Relaxed surfaces of RbAu (P63/mmc)

Miller indices refer to the conventional cell with roughly a = 4.8 Å, c = 8.4 Å. A slab's termination, or an adsorbate's site, needn't be the most stable one. Unless it was free, the lattice is the bulk crystal's, which may come from another functional.

A (10-10) slab (8 Au and 8 Rb atoms), relaxed in r2SCAN:
16
Lattice="4.7492 0 0 0 8.5939 0 0 0 30.9807" pbc="T T F"
Au 0 6.445 8.254
Rb 2.375 4.38 9.386
Rb 2.375 8.511 9.386
Au 0 2.148 10.626
Au 2.375 6.445 12.183
Rb 0 0.012 13.442
Rb 0 4.285 13.442
Au 2.375 2.148 14.803
Au 0 6.445 16.177
Rb 2.375 4.309 17.539
Rb 2.375 8.582 17.539
Au 0 2.148 18.797
Au 2.375 6.445 20.355
Rb 0 0.083 21.594
Rb 0 4.214 21.594
Au 2.375 2.148 22.727

A (10-10) slab (8 Au and 8 Rb atoms), relaxed in r2SCAN:
16
Lattice="4.7492 0 0 0 8.5939 0 0 0 32.3517" pbc="T T F"
Rb 0 4.29 8.427
Au 2.375 2.264 9.25
Au 0 6.354 10.949
Rb 2.375 0.024 11.916
Rb 2.375 4.226 12.233
Au 0 2.076 13.444
Au 2.375 6.517 14.785
Rb 0 0.028 16.193
Rb 0 4.325 16.159
Au 2.375 2.22 17.566
Au 0 6.373 18.908
Rb 2.375 8.523 20.119
Rb 2.375 4.321 20.435
Au 0 2.057 21.403
Au 2.375 6.561 23.102
Rb 0 8.587 23.925

A (11-24) slab (14 Au and 14 Rb atoms), relaxed in r2SCAN:
28
Lattice="8.2258 0 0 0 12.8091 0 0 0 25.4589" pbc="T T F"
Rb 0.015 0.342 7.962
Au 7.199 3.554 8.016
Rb 8.211 6.747 7.962
Au 1.027 9.959 8.016
Rb 4.266 4.509 9.505
Rb 3.959 10.914 9.505
Au 2.795 1.397 9.58
Au 5.431 7.801 9.58
Au 1.47 6.117 11.005
Au 6.756 12.521 11.005
Rb 0.093 2.906 11.215
Rb 8.132 9.311 11.215
Rb 4.113 1.122 12.729
Au 5.509 4.324 12.729
Rb 4.113 7.527 12.729
Au 2.717 10.729 12.729
Rb 0.093 5.742 14.244
Rb 8.132 12.147 14.244
Au 1.47 2.532 14.454
Au 6.756 8.936 14.454
Au 5.431 0.847 15.879
Au 2.795 7.252 15.879
Rb 4.266 4.139 15.954
Rb 3.959 10.544 15.954
Au 7.199 5.094 17.443
Au 1.027 11.499 17.443
Rb 8.211 1.902 17.497
Rb 0.015 8.306 17.497

A (10-12) slab (10 Au and 10 Rb atoms), relaxed in r2SCAN:
20
Lattice="4.7492 0 0 0 11.8962 0 0 0 28.7752" pbc="T T F"
Au 2.375 0.62 8.079
Rb 0 3.054 8.406
Rb 2.375 9.152 8.512
Au 2.375 5.706 8.863
Au 0 9.627 10.912
Rb 2.375 0.29 11.448
Rb 0 6.177 11.38
Au 0 2.772 11.913
Au 2.375 6.827 13.862
Rb 2.375 3.364 14.388
Rb 0 9.312 14.388
Au 2.375 11.798 14.914
Au 0 3.956 16.862
Rb 2.375 6.438 17.327
Rb 0 0.552 17.395
Au 0 8.998 17.863
Au 2.375 1.023 19.912
Rb 2.375 9.472 20.264
Rb 0 3.675 20.369
Au 2.375 6.109 20.697
